Relaxed crystal structures

YPd2P2 (I4/mmm), relaxed in PBE:
{"group": "I4/mmm", "cell": {"a": 4.105, "c": 9.905}, "sites": [["Y", "2a", 0, 0, 0], ["Pd", "4d", 0, 0.5, 0.25], ["P", "4e", 0, 0, 0.3886]]}

Pd2TlIn2 (P-3m1), relaxed in PBE:
{"group": "P-3m1", "cell": {"a": 4.72, "c": 5.61}, "sites": [["Tl", "1a", 0, 0, 0], ["Pd", "2d", "1/3", "2/3", 0.1553], ["In", "2d", "1/3", "2/3", 0.6472]]}
